Relaxed structures from a DFT study of Zr on N's site in free-standing monolayer ZrNCl (β)

They can include metastable forms and reference structures, such as a clean host or a free molecule. Learned potentials proposed many of the starting structures, and made any amorphous part.

A slab (Cl54N53Zr55, charge -2, net moment 1 μB), relaxed in rev-vdW-DF2:
162
Lattice="16.242 9.3773 0 -16.242 9.3773 0 0 0 22" pbc="T T F"
Cl -0.087 2.14 7.704
Cl 3.689 2.13 7.702
Cl -5.367 5.179 7.741
Cl 8.976 5.182 7.746
Cl -3.596 8.323 7.732
Cl 7.203 8.32 7.734
Cl 10.842 8.316 7.747
Cl 9.049 11.446 7.735
Cl -5.436 11.455 7.734
Cl -1.805 11.491 7.735
Cl 1.802 11.517 7.74
Cl 5.41 11.48 7.732
Cl -3.619 14.608 7.747
Cl 1.809 17.609 7.704
Cl -3.55 2.049 7.799
Cl -9.016 5.229 7.752
Cl -1.747 5.173 7.807
Cl 5.35 5.168 7.812
Cl -7.237 8.318 7.754
Cl 0.02 8.332 7.752
Cl 3.586 8.328 7.755
Cl -9.091 11.426 7.812
Cl -0.001 14.656 7.799
Cl 3.606 14.655 7.807
Cl 1.805 5.048 7.889
Cl -10.968 8.417 7.888
Cl 14.568 8.411 7.873
Zr 1.817 1.049 9.093
Zr 7.176 4.143 9.603
Zr -7.186 4.15 9.566
Zr -3.582 4.152 9.596
Zr -9.009 7.282 9.629
Zr -5.386 7.273 9.569
Zr -1.797 7.309 9.582
Zr 1.802 7.311 9.63
Zr 5.401 7.303 9.585
Zr 8.987 7.273 9.569
Zr 12.597 7.273 9.61
Zr -7.218 10.402 9.585
Zr -3.613 10.418 9.558
Zr 7.216 10.416 9.558
Zr 10.835 10.393 9.58
Zr 0.001 10.456 9.566
Zr 3.606 10.454 9.569
Zr -5.45 13.523 9.569
Zr 5.432 13.545 9.582
Zr -1.825 13.564 9.58
Zr 1.805 13.576 9.596
Zr -1.785 1.04 9.704
Zr 0.052 4.174 9.734
Zr 3.557 4.167 9.74
Zr -12.603 7.334 9.732
Zr -10.855 10.377 9.739
Zr 0.007 16.689 9.704
N -7.169 6.222 10.009
N -3.578 6.228 10.021
N 7.189 6.23 10.024
N 10.772 6.219 10.011
N -0.012 6.293 10.036
N 3.613 6.291 10.04
N 12.627 9.342 10.038
N -8.989 9.36 10.04
N -5.401 9.354 10.003
N -1.796 9.409 10.001
N 1.804 9.435 10.009
N 5.401 9.401 10.003
N 9.013 9.361 10.002
N -7.253 12.488 10.024
N -3.629 12.502 10.002
N -0.011 12.544 10.019
N 3.605 12.542 10.021
N 7.251 12.495 10.001
N 10.858 12.473 10.019
N -1.838 15.642 10.038
N 5.444 15.6 10.036
N -1.775 3.114 10.083
N 5.375 3.104 10.091
N 1.809 15.659 10.082
N 0.203 0.116 10.305
N -12.918 9.527 10.35
N 1.791 2.8 10.351
N -5.37 7.288 11.74
N 8.98 7.282 11.74
N -3.61 10.425 11.73
N 7.223 10.416 11.73
N 10.795 10.395 11.747
N -0.023 10.467 11.738
N 3.627 10.461 11.74
N -5.446 13.513 11.74
N -1.843 13.528 11.747
N 9.054 13.501 11.738
N -3.621 4.175 11.768
N 7.231 4.175 11.774
N -8.894 7.212 11.782
N 12.518 7.227 11.779
N -1.81 7.336 11.753
N 5.413 7.335 11.756
N 1.799 7.447 11.782
N -7.183 10.397 11.755
N 14.258 10.448 11.821
N 1.805 13.532 11.768
N 5.449 13.52 11.752
N -0.065 16.501 11.821
N 3.647 16.485 11.849
N -0.143 4.293 11.851
N 3.736 4.295 11.856
Zr -14.462 10.403 11.907
N -10.654 10.464 11.854
Zr -1.85 3.146 12.246
Zr -10.723 6.219 12.22
Zr -7.135 6.201 12.195
Zr 10.75 6.207 12.199
Zr -3.582 6.262 12.199
Zr 7.186 6.259 12.201
Zr 0.024 6.358 12.219
Zr 3.579 6.357 12.221
Zr -8.948 9.298 12.221
Zr 12.548 9.306 12.232
Zr -5.389 9.364 12.183
Zr -1.809 9.408 12.182
Zr 5.416 9.406 12.183
Zr 8.997 9.36 12.183
Zr 1.803 9.476 12.194
Zr -7.229 12.471 12.201
Zr -3.638 12.488 12.182
Zr -0.021 12.525 12.196
Zr 3.632 12.522 12.199
Zr 7.243 12.485 12.182
Zr 10.837 12.474 12.196
Zr -1.909 15.591 12.232
Zr 1.799 15.579 12.246
Zr 5.456 3.15 12.253
Zr 1.799 3.706 12.387
Zr -12.132 9.082 12.388
Zr 15.736 9.085 12.388
Cl 0.115 2.008 13.896
Cl 3.453 1.993 13.885
Cl -14.445 8.471 13.896
Cl -5.392 5.192 14.034
Cl 9.006 5.199 14.034
Cl -7.131 8.311 14.035
Cl 10.741 8.312 14.039
Cl -3.6 8.356 14.022
Cl -0.03 8.426 14.034
Cl 3.632 8.424 14.035
Cl 7.21 8.352 14.022
Cl -5.404 11.445 14.022
Cl 9.02 11.437 14.018
Cl -1.827 11.47 14.018
Cl 1.8 11.489 14.034
Cl 5.437 11.459 14.022
Cl -3.673 14.523 14.039
Cl 7.282 14.516 14.034
Cl -1.846 5.254 14.084
Cl 5.446 5.256 14.088
Cl -8.967 11.465 14.088
Cl 12.582 11.458 14.079
Cl -0.028 14.544 14.079
Cl 3.627 14.529 14.084
Cl 1.797 5.494 14.274
Cl -10.586 8.186 14.276
Cl 14.198 8.197 14.298
